Relaxed structures: Pnna GeAsSe(001) on P-3m1 MgBr2(0001)

3 cells of GeAsSe(001) on 12 of MgBr2(0001), with [110] along [11-20]; the film is strained by +2.3% and −4.5% in the plane and +1.2% along its normal. The learned potential PET-MAD placed the film on the substrate, for up to three pairs of terminations. DFT then relaxed up to 6 Å on each side of the interface, with the rest of the substrate held and the rest of the film rigid, and the same atoms of each slab alone.

The interface (48 As, 72 Br, 48 Ge, 36 Mg and 48 Se atoms), relaxed in r2SCAN+rVV10:
252
Lattice="-11.4709 0 0 3.8236 -13.2454 0 0 0 53.76" pbc="T T F"
Br -5.733 -12.14 6.743
Br -1.91 -12.14 6.743
Br 1.914 -12.14 6.743
Br -7.645 -8.829 6.743
Br -3.821 -8.829 6.743
Br 0.002 -8.829 6.743
Br -9.557 -5.518 6.743
Br -5.733 -5.518 6.743
Br -1.91 -5.518 6.743
Br -7.645 -2.206 6.743
Br -3.821 -2.206 6.743
Br 0.002 -2.206 6.743
Mg -3.823 -13.243 8.246
Mg 0 -13.243 8.246
Mg 3.824 -13.243 8.246
Mg -5.735 -9.932 8.246
Mg -1.912 -9.932 8.246
Mg 1.912 -9.932 8.246
Mg -7.647 -6.62 8.246
Mg -3.823 -6.62 8.246
Mg 0 -6.62 8.246
Mg -9.559 -3.309 8.246
Mg -5.735 -3.309 8.246
Mg -1.912 -3.309 8.246
Br -7.645 -11.037 9.741
Br -3.821 -11.037 9.741
Br 0.003 -11.037 9.741
Br -5.733 -7.725 9.741
Br -1.909 -7.725 9.741
Br 1.914 -7.725 9.741
Br -7.645 -4.414 9.741
Br -3.821 -4.414 9.741
Br 0.003 -4.414 9.741
Br -9.557 -1.103 9.741
Br -5.733 -1.103 9.741
Br -1.909 -1.103 9.741
Br -5.735 -12.142 13.001
Br -1.912 -12.142 13.001
Br 1.912 -12.142 13.001
Br -7.647 -8.83 13.001
Br -3.824 -8.83 13.001
Br 0 -8.83 13.001
Br -9.559 -5.519 13.001
Br -5.735 -5.519 13.001
Br -1.912 -5.519 13.001
Br -7.647 -2.208 13.001
Br -3.824 -2.208 13.001
Br 0 -2.208 13.001
Mg -5.735 -9.934 14.498
Mg -1.912 -9.934 14.498
Mg 1.912 -9.934 14.498
Mg -7.647 -6.623 14.498
Mg -3.824 -6.623 14.498
Mg 0 -6.623 14.498
Mg -9.559 -3.311 14.498
Mg -5.735 -3.311 14.498
Mg -1.912 -3.311 14.498
Mg -7.647 0 14.498
Mg -3.824 0 14.498
Mg 0 0 14.498
Br -7.647 -11.038 15.996
Br -3.824 -11.038 15.996
Br 0 -11.038 15.996
Br -5.735 -7.726 15.996
Br -1.912 -7.726 15.996
Br 1.912 -7.726 15.996
Br -7.647 -4.415 15.996
Br -3.824 -4.415 15.996
Br 0 -4.415 15.996
Br -9.559 -1.104 15.996
Br -5.735 -1.104 15.996
Br -1.912 -1.104 15.996
Br -5.761 -12.124 19.219
Br -1.924 -12.129 19.215
Br 1.9 -12.127 19.23
Br -7.651 -8.825 19.234
Br -3.825 -8.826 19.216
Br 0.011 -8.83 19.232
Br -9.554 -5.517 19.215
Br -5.736 -5.517 19.202
Br -1.899 -5.519 19.203
Br -7.666 -2.196 19.2
Br -3.831 -2.199 19.2
Br -0.012 -2.196 19.209
Mg -3.851 -13.236 20.703
Mg 3.802 -13.238 20.724
Mg -5.745 -9.921 20.729
Mg -1.917 -9.928 20.721
Mg 1.905 -9.927 20.747
Mg -7.639 -6.608 20.718
Mg -3.81 -6.616 20.698
Mg 0.013 -6.614 20.724
Mg -9.569 -3.299 20.708
Mg -5.742 -3.304 20.688
Mg -1.911 -3.31 20.7
Mg -3.842 0.001 20.71
Br -7.666 -11.029 22.243
Br -3.843 -11.03 22.211
Br -0.018 -11.046 22.233
Br -5.714 -7.703 22.219
Br -1.891 -7.723 22.21
Br 1.936 -7.715 22.238
Br -7.641 -4.393 22.202
Br -3.818 -4.413 22.188
Br 0.005 -4.411 22.21
Br -9.589 -1.088 22.21
Br -5.768 -1.1 22.194
Br -1.942 -1.11 22.214
Se -5.87 -11.531 25.513
Se -2.157 -11.296 25.527
Se -3.379 -7.086 25.543
Se 0.342 -6.866 25.524
Se -0.791 -2.675 25.55
Se -8.528 -2.481 25.558
As 2.049 -12.58 25.783
As 1.368 -10.213 25.785
As -6.893 -8.182 25.803
As -7.57 -5.816 25.803
As -4.333 -3.751 25.837
As -5.003 -1.387 25.837
Ge -4.021 -11.413 26.987
Ge -1.508 -6.977 26.998
Ge -10.399 -2.578 27.012
Ge -7.404 -12.33 27.168
Ge -0.641 -10.467 27.178
Ge -4.886 -7.925 27.197
Ge -9.592 -6.07 27.182
Ge -2.313 -3.487 27.213
Ge -7.017 -1.653 27.219
Ge -8.503 -9.201 27.392
Ge -5.96 -4.79 27.414
Ge -3.374 -0.352 27.405
As -4.145 -13.208 28.646
As -3.92 -9.605 28.631
As -1.605 -8.795 28.628
As 0.949 -4.394 28.647
As -10.29 -0.755 28.639
As -1.376 -5.177 28.652
Se -0.482 -12.069 28.905
Se -7.551 -10.72 28.889
Se 2.013 -7.69 28.894
Se -5.034 -6.318 28.919
Se -6.895 -3.275 28.928
Se -2.429 -1.861 28.919
Se 2.632 -12.907 31.605
Se 0.769 -9.901 31.607
Se -6.29 -8.492 31.605
Se -8.153 -5.486 31.607
Se -3.741 -4.077 31.605
Se -5.604 -1.071 31.607
As -5.215 -11.786 31.828
As -2.854 -11.016 31.833
As -2.666 -7.37 31.828
As -0.305 -6.601 31.833
As -0.117 -2.955 31.828
As -9.226 -2.186 31.833
Ge 1.704 -11.403 33.133
Ge -7.218 -6.988 33.133
Ge -4.669 -2.572 33.133
Ge -1.942 -12.694 33.314
Ge -6.126 -10.112 33.315
Ge 0.607 -8.278 33.314
Ge -3.577 -5.697 33.315
Ge -8.315 -3.863 33.314
Ge -1.028 -1.282 33.315
Ge -2.758 -9.192 33.456
Ge -0.209 -4.777 33.456
Ge -9.131 -0.362 33.456
As 0.075 -12.434 34.719
As -8.139 -10.37 34.725
As -8.847 -8.019 34.719
As -5.59 -5.955 34.725
As -6.298 -3.604 34.719
As -3.041 -1.54 34.725
Se -4.592 -9.281 34.951
Se -0.927 -9.101 34.953
Se -2.043 -4.866 34.951
Se -9.849 -4.685 34.953
Se -10.964 -0.451 34.951
Se -7.3 -0.27 34.953
Se -5.867 -11.489 37.572
Se -2.205 -11.306 37.576
Se -3.318 -7.074 37.572
Se 0.344 -6.891 37.576
Se -0.769 -2.658 37.572
Se -8.578 -2.475 37.576
As 2.055 -12.579 37.8
As 1.346 -10.227 37.809
As -6.866 -8.164 37.8
As -7.576 -5.812 37.809
As -4.317 -3.749 37.8
As -5.027 -1.396 37.809
Ge -4.037 -11.403 39.071
Ge -1.488 -6.988 39.071
Ge -10.41 -2.573 39.071
Ge -7.401 -12.322 39.21
Ge -0.668 -10.489 39.219
Ge -4.852 -7.907 39.21
Ge -9.589 -6.073 39.219
Ge -2.303 -3.492 39.21
Ge -7.04 -1.658 39.219
Ge -8.492 -9.197 39.392
Ge -5.943 -4.782 39.392
Ge -3.394 -0.367 39.392
As -4.127 -13.224 40.698
As -3.935 -9.579 40.696
As -1.578 -8.809 40.698
As -1.386 -5.164 40.696
As 0.971 -4.394 40.698
As -10.308 -0.749 40.696
Se -0.508 -12.115 40.922
Se -7.56 -10.7 40.92
Se 2.041 -7.7 40.922
Se -5.011 -6.285 40.92
Se -6.88 -3.285 40.922
Se -2.462 -1.87 40.92
Se 2.657 -12.903 43.647
Se 0.77 -9.903 43.645
Se -6.265 -8.488 43.647
Se -8.152 -5.487 43.645
Se -3.716 -4.072 43.647
Se -5.603 -1.072 43.645
As -5.203 -11.787 43.897
As -2.852 -11.018 43.897
As -2.654 -7.372 43.897
As -0.303 -6.603 43.897
As -0.105 -2.957 43.897
As -9.225 -2.188 43.897
Ge 1.711 -11.401 45.163
Ge -7.211 -6.986 45.163
Ge -4.662 -2.571 45.163
Ge -1.926 -12.699 45.359
Ge -6.129 -10.106 45.359
Ge 0.623 -8.283 45.359
Ge -3.58 -5.691 45.359
Ge -8.299 -3.868 45.359
Ge -1.031 -1.276 45.359
Ge -2.751 -9.196 45.524
Ge -0.202 -4.78 45.524
Ge -9.124 -0.365 45.524
As 0.09 -12.428 46.749
As -8.832 -8.012 46.749
As -6.283 -3.597 46.749
As -8.141 -10.37 46.752
As -5.592 -5.955 46.752
As -3.043 -1.54 46.752
Se -4.591 -9.313 47.011
Se -0.915 -9.08 47.01
Se -2.042 -4.898 47.011
Se -9.837 -4.665 47.01
Se -10.964 -0.483 47.011
Se -7.288 -0.25 47.01

The strained slab of Pnna GeAsSe(001) alone (48 As, 48 Ge and 48 Se atoms), relaxed in r2SCAN+rVV10:
144
Lattice="-11.4709 0 0 3.8236 -13.2454 0 0 0 34.56" pbc="T T F"
Se -5.89 -11.51 6.541
Se -2.181 -11.29 6.543
Se -3.341 -7.095 6.542
Se 0.368 -6.875 6.543
Se -0.792 -2.68 6.541
Se -8.555 -2.46 6.543
As 2.043 -12.582 6.799
As 1.356 -10.219 6.801
As -6.879 -8.166 6.799
As -7.567 -5.803 6.801
As -4.33 -3.751 6.799
As -5.018 -1.388 6.801
Ge -4.036 -11.4 8.011
Ge -1.487 -6.985 8.012
Ge -10.41 -2.57 8.011
Ge -7.416 -12.329 8.191
Ge -0.656 -10.472 8.194
Ge -4.867 -7.914 8.191
Ge -9.578 -6.057 8.194
Ge -2.318 -3.499 8.191
Ge -7.03 -1.641 8.193
Ge -8.497 -9.191 8.391
Ge -5.949 -4.775 8.39
Ge -3.399 -0.361 8.39
As -3.923 -9.587 9.65
As -10.296 -0.757 9.65
As -4.149 -13.212 9.651
As -1.6 -8.798 9.651
As -1.374 -5.172 9.65
As 0.949 -4.382 9.651
Se -0.51 -12.091 9.903
Se -7.562 -10.709 9.9
Se 2.039 -7.676 9.904
Se -5.014 -6.293 9.9
Se -6.884 -3.26 9.903
Se -2.464 -1.879 9.9
Se 2.622 -12.905 12.62
Se 0.76 -9.899 12.622
Se -6.299 -8.49 12.62
Se -8.162 -5.484 12.622
Se -3.75 -4.075 12.62
Se -5.613 -1.069 12.622
As -5.224 -11.784 12.843
As -2.863 -11.014 12.849
As -2.675 -7.368 12.843
As -0.314 -6.599 12.849
As -0.126 -2.953 12.843
As -9.236 -2.184 12.849
Ge 1.694 -11.401 14.149
Ge -7.227 -6.986 14.149
Ge -4.678 -2.571 14.149
Ge -1.951 -12.692 14.329
Ge -6.136 -10.111 14.33
Ge 0.598 -8.276 14.329
Ge -3.587 -5.695 14.33
Ge -8.324 -3.861 14.329
Ge -1.038 -1.28 14.33
Ge -2.767 -9.19 14.471
Ge -0.218 -4.775 14.471
Ge -9.14 -0.36 14.471
As 0.065 -12.432 15.735
As -8.149 -10.368 15.74
As -8.856 -8.017 15.735
As -5.6 -5.953 15.74
As -6.307 -3.602 15.735
As -3.051 -1.538 15.74
Se -4.601 -9.279 15.966
Se -0.937 -9.099 15.969
Se -2.052 -4.864 15.966
Se -9.858 -4.684 15.969
Se -10.974 -0.449 15.966
Se -7.309 -0.268 15.969
Se -5.876 -11.487 18.587
Se -2.214 -11.304 18.591
Se -3.327 -7.072 18.587
Se 0.335 -6.889 18.591
Se -0.778 -2.656 18.587
Se -8.587 -2.473 18.591
As 2.046 -12.578 18.816
As 1.336 -10.225 18.825
As -6.876 -8.162 18.816
As -7.585 -5.81 18.825
As -4.327 -3.747 18.816
As -5.036 -1.395 18.825
Ge -4.047 -11.401 20.086
Ge -1.498 -6.986 20.086
Ge -10.419 -2.571 20.086
Ge -7.41 -12.32 20.226
Ge -0.677 -10.487 20.234
Ge -4.861 -7.905 20.226
Ge -9.599 -6.072 20.234
Ge -2.312 -3.49 20.226
Ge -7.05 -1.656 20.234
Ge -8.501 -9.196 20.408
Ge -5.952 -4.78 20.408
Ge -3.403 -0.365 20.408
As -4.136 -13.222 21.713
As -3.944 -9.577 21.711
As -1.587 -8.807 21.713
As -1.395 -5.162 21.711
As 0.962 -4.392 21.713
As -10.317 -0.747 21.711
Se -0.517 -12.113 21.937
Se -7.57 -10.698 21.935
Se 2.032 -7.698 21.937
Se -5.021 -6.283 21.935
Se -6.89 -3.283 21.937
Se -2.471 -1.868 21.935
Se 2.647 -12.901 24.662
Se 0.761 -9.901 24.66
Se -6.274 -8.486 24.662
Se -8.161 -5.486 24.66
Se -3.725 -4.071 24.662
Se -5.612 -1.07 24.66
As -5.213 -11.785 24.912
As -2.861 -11.016 24.912
As -2.663 -7.37 24.912
As -0.312 -6.601 24.912
As -0.114 -2.955 24.912
As -9.234 -2.186 24.912
Ge 1.702 -11.399 26.178
Ge -7.22 -6.984 26.178
Ge -4.671 -2.569 26.178
Ge -1.935 -12.697 26.374
Ge -6.138 -10.104 26.374
Ge 0.614 -8.281 26.374
Ge -3.589 -5.689 26.374
Ge -8.308 -3.866 26.374
Ge -1.04 -1.274 26.374
Ge -2.76 -9.194 26.539
Ge -0.211 -4.779 26.539
Ge -9.133 -0.363 26.539
As 0.081 -12.426 27.764
As -8.15 -10.368 27.767
As -8.841 -8.011 27.764
As -5.601 -5.953 27.767
As -6.292 -3.595 27.764
As -3.052 -1.538 27.767
Se -4.601 -9.312 28.026
Se -0.924 -9.078 28.025
Se -2.052 -4.896 28.026
Se -9.846 -4.663 28.025
Se -10.973 -0.481 28.026
Se -7.297 -0.248 28.025
